Relaxed crystal structures

MgV4O8 (Imm2), relaxed in HSE06:
{"group": "Imm2", "cell": {"a": 5.935, "b": 6.098, "c": 8.022}, "sites": [["Mg", "2a", 0, 0, 0], ["V", "4c", 0.2475, 0, 0.3909], ["V", "4d", 0, 0.2587, 0.6184], ["O", "4c", 0.2251, 0, 0.6068], ["O", "4c", 0.2745, 0, 0.1375], ["O", "4d", 0, 0.2056, 0.382], ["O", "4d", 0, 0.2788, 0.8683]]}

Mg2PtTi2O8 (C2/m), relaxed in HSE06:
{"group": "C2/m", "cell": {"a": 9.91, "b": 5.827, "c": 5.119, "beta": 100.8}, "sites": [["Mg", "4i", 0.7097, 0, 0.5897], ["Pt", "2c", 0, 0, 0.5], ["Ti", "4g", 0, 0.2594, 0], ["O", "8j", 0.1212, 0.2268, 0.3553], ["O", "4i", 0.1025, 0, 0.874], ["O", "4i", 0.6005, 0, 0.8797]]}

Mg2PtSn2O8 (C2/m), relaxed in HSE06:
{"group": "C2/m", "cell": {"a": 9.744, "b": 6.103, "c": 5.332, "beta": 98.48}, "sites": [["Mg", "4i", 0.7061, 0, 0.5697], ["Pt", "2c", 0, 0, 0.5], ["Sn", "4g", 0, 0.2561, 0], ["O", "8j", 0.1225, 0.2213, 0.3581], ["O", "4i", 0.1035, 0, 0.8489], ["O", "4i", 0.6086, 0, 0.8676]]}

Mg2RhSnSbO8 (C2), relaxed in HSE06:
{"group": "C2", "cell": {"a": 9.672, "b": 6.071, "c": 5.259, "beta": 99.03}, "sites": [["Mg", "4c", 0.709, 0, 0.5656], ["Rh", "2b", 0, -0.003, 0.5], ["Sn", "2a", 0, 0.2545, 0], ["Sb", "2a", 0, 0.747, 0], ["O", "4c", 0.1231, 0.2245, 0.3566], ["O", "4c", 0.1221, 0.7709, 0.3441], ["O", "4c", 0.1054, 0.9919, 0.8586], ["O", "4c", 0.6071, 0.01, 0.8694]]}

Mg2RhTiTaO8 (C2), relaxed in HSE06:
{"group": "C2", "cell": {"a": 9.851, "b": 5.929, "c": 5.099, "beta": 99.56}, "sites": [["Mg", "4c", 0.712, 0, 0.5725], ["Rh", "2b", 0, 0.0064, 0.5], ["Ti", "2a", 0, 0.2472, 0], ["Ta", "2a", 0, 0.7396, 0], ["O", "4c", 0.122, 0.2316, 0.3463], ["O", "4c", 0.1241, 0.7735, 0.3501], ["O", "4c", 0.1051, 0.0052, 0.8742], ["O", "4c", 0.6013, 1.0007, 0.8686]]}

Mg2SnIrSbO8 (C2), relaxed in HSE06:
{"group": "C2", "cell": {"a": 9.621, "b": 6.075, "c": 5.343, "beta": 99.26}, "sites": [["Mg", "4c", 0.7076, 0, 0.5657], ["Ir", "2b", 0, 0.9963, 0.5], ["Sn", "2a", 0, 0.2547, 0], ["Sb", "2a", 0, 0.746, 0], ["O", "4c", 0.1235, 0.2249, 0.3528], ["O", "4c", 0.1227, 0.7703, 0.341], ["O", "4c", 0.1044, 0.9919, 0.8589], ["O", "4c", 0.6069, 0.0095, 0.8683]]}

Mg2RhHfTaO8 (C2), relaxed in HSE06:
{"group": "C2", "cell": {"a": 9.792, "b": 6.135, "c": 5.139, "beta": 97.18}, "sites": [["Mg", "4c", 0.7129, 0, 0.5553], ["Rh", "2b", 0, -0.0024, 0.5], ["Hf", "2a", 0, 0.2503, 0], ["Ta", "2a", 0, 0.7436, 0], ["O", "4c", 0.1265, 0.2241, 0.3578], ["O", "4c", 0.1237, 0.7725, 0.3407], ["O", "4c", 0.1084, 0.9906, 0.8616], ["O", "4c", 0.6025, 0.0118, 0.8582]]}

Mg2InIrTeO8 (C2), relaxed in r2SCAN:
{"group": "C2", "cell": {"a": 9.551, "b": 6.166, "c": 5.364, "beta": 98.44}, "sites": [["Mg", "4c", 0.7071, 0, 0.5604], ["Ir", "2b", 0, 0.9916, 0.5], ["In", "2a", 0, 0.2565, 0], ["Te", "2a", 0, 0.7473, 0], ["O", "4c", 0.1261, 0.2214, 0.3651], ["O", "4c", 0.1234, 0.7681, 0.3318], ["O", "4c", 0.1064, 0.98, 0.8541], ["O", "4c", 0.6089, 0.0281, 0.8672]]}

MgZnSnIrSbO8 (P21), relaxed in r2SCAN:
{"group": "P2_1", "cell": {"a": 9.533, "b": 6.094, "c": 5.382, "beta": 98.96}, "sites": [["Mg", "2a", 0.4572, 0.5, 0.5603], ["Zn", "2a", 0.0488, 0.4997, 0.4372], ["Ir", "2a", 0.2501, 0.9965, 0.4964], ["Sn", "2a", 0.25, 0.2543, -0.0023], ["Sb", "2a", 0.2505, 0.746, -0.0025], ["O", "2a", 0.3746, 0.2268, 0.3482], ["O", "2a", 0.1252, 0.2248, 0.6442], ["O", "2a", 0.3742, 0.7693, 0.3373], ["O", "2a", 0.127, 0.7704, 0.6557], ["O", "2a", 0.3563, 0.9928, 0.8531], ["O", "2a", 0.1445, 0.9922, 0.1399], ["O", "2a", 0.3578, 0.5086, 0.8638], ["O", "2a", 0.1408, 0.509, 0.128]]}

MgZnSnIrSbO8 (P21), relaxed in HSE06:
{"group": "P2_1", "cell": {"a": 9.638, "b": 6.074, "c": 5.352, "beta": 99.61}, "sites": [["Mg", "2a", 0.4575, 0.5, 0.564], ["Zn", "2a", 0.0476, 0.4998, 0.4309], ["Ir", "2a", 0.2509, 0.9964, 0.4957], ["Sn", "2a", 0.2506, 0.2543, 0.9967], ["Sb", "2a", 0.251, 0.7464, 0.9965], ["O", "2a", 0.3741, 0.2256, 0.3498], ["O", "2a", 0.1269, 0.2232, 0.641], ["O", "2a", 0.3733, 0.7699, 0.3383], ["O", "2a", 0.1291, 0.7713, 0.6531], ["O", "2a", 0.3551, 0.9923, 0.8556], ["O", "2a", 0.147, 0.9918, 0.1359], ["O", "2a", 0.3569, 0.5091, 0.8655], ["O", "2a", 0.1429, 0.5093, 0.1242]]}

Mg3Os2O8 (C2/m), relaxed in r2SCAN:
{"group": "C2/m", "cell": {"a": 10.655, "b": 5.558, "c": 5.135, "beta": 110.46}, "sites": [["Mg", "4i", 0.7336, 0, 0.6425], ["Mg", "2c", 0, 0, 0.5], ["Os", "4g", 0, 0.2824, 0], ["O", "8j", 0.117, 0.2447, 0.3826], ["O", "4i", 0.1022, 0, 0.9254], ["O", "4i", 0.6222, 0, 0.907]]}

MgZnInIrTeO8 (P21), relaxed in HSE06:
{"group": "P2_1", "cell": {"a": 9.648, "b": 6.139, "c": 5.339, "beta": 99.23}, "sites": [["Mg", "2a", 0.4576, 0.5, 0.5631], ["Zn", "2a", 0.0473, 0.4988, 0.4342], ["Ir", "2a", 0.2506, 0.991, 0.4964], ["In", "2a", 0.2501, 0.2562, 0.9977], ["Te", "2a", 0.2512, 0.748, 0.9972], ["O", "2a", 0.376, 0.2207, 0.3652], ["O", "2a", 0.1228, 0.2172, 0.6271], ["O", "2a", 0.3724, 0.7678, 0.3303], ["O", "2a", 0.131, 0.7676, 0.6635], ["O", "2a", 0.355, 0.979, 0.8556], ["O", "2a", 0.1469, 0.9778, 0.1376], ["O", "2a", 0.358, 0.5277, 0.868], ["O", "2a", 0.1425, 0.5281, 0.1241]]}

MgZnSnIrSbO8 (P21), relaxed in HSE06:
{"group": "P2_1", "cell": {"a": 6.157, "b": 9.285, "c": 6.136, "beta": 119.39}, "sites": [["Zn", "2a", 0.6714, 0.938, 0.3253], ["Mg", "2a", 0.672, 0.5643, 0.334], ["Ir", "2a", 0.828, 0.2779, 0.172], ["Sn", "2a", 0.3222, 0.2756, 0.1692], ["Sb", "2a", 0.8316, 0.2761, 0.6793], ["O", "2a", -0.0157, 0.3866, -0.0018], ["O", "2a", 0.6698, 0.1636, 0.3504], ["O", "2a", 0.5248, 0.4045, 0.4969], ["O", "2a", 0.961, 0.3981, 0.4963], ["O", "2a", 0.5061, 0.4017, 0.0371], ["O", "2a", 0.8482, 0.6707, 0.1713], ["O", "2a", 0.3307, 0.6718, 0.1655], ["O", "2a", 0.837, 0.6745, 0.6618]]}

MgZnSnIrSbO8 (P212121), relaxed in HSE06:
{"group": "P2_12_12_1", "cell": {"a": 8.68, "b": 8.562, "c": 8.593}, "sites": [["Zn", "4a", -0.005, 0.0017, -0.0122], ["Mg", "4a", 0.2596, 0.2617, 0.2493], ["Ir", "4a", 0.1246, 0.372, 0.8808], ["Sn", "4a", 0.891, 0.124, 0.3526], ["Sb", "4a", 0.3635, 0.8882, 0.1233], ["O", "4a", 0.3963, 0.389, 0.3963], ["O", "4a", 0.8632, 0.8504, 0.8582], ["O", "4a", 0.12, 0.1458, 0.3933], ["O", "4a", 0.387, 0.1119, 0.133], ["O", "4a", 0.1367, 0.3943, 0.1151], ["O", "4a", 0.1182, 0.1357, 0.8514], ["O", "4a", 0.8616, 0.1191, 0.1246], ["O", "4a", 0.1397, 0.8654, 0.1101]]}

MgZnSnIrSbO8 (P2), relaxed in HSE06:
{"group": "P2", "cell": {"a": 9.644, "b": 6.074, "c": 5.353, "beta": 99.58}, "sites": [["Zn", "2e", 0.2041, 0.5, 0.5668], ["Mg", "2e", 0.7063, -0.0027, 0.5667], ["Ir", "1b", 0, 1.0012, 0.5], ["Sn", "1a", 0, 0.2591, 0], ["Sb", "1a", 0, 0.7513, 0], ["Ir", "1d", 0.5, 0.4887, 0.5], ["Sn", "1c", 0.5, 0.7466, 0], ["Sb", "1c", 0.5, 0.2387, 0], ["O", "2e", 0.1239, 0.228, 0.3536], ["O", "2e", 0.1221, 0.7761, 0.3421], ["O", "2e", 0.1041, 0.9969, 0.8596], ["O", "2e", 0.1071, 0.5137, 0.8717], ["O", "2e", 0.6236, 0.7181, 0.3554], ["O", "2e", 0.6213, 0.262, 0.3424], ["O", "2e", 0.6039, 0.4846, 0.8599], ["O", "2e", 0.6069, 0.0015, 0.8696]]}
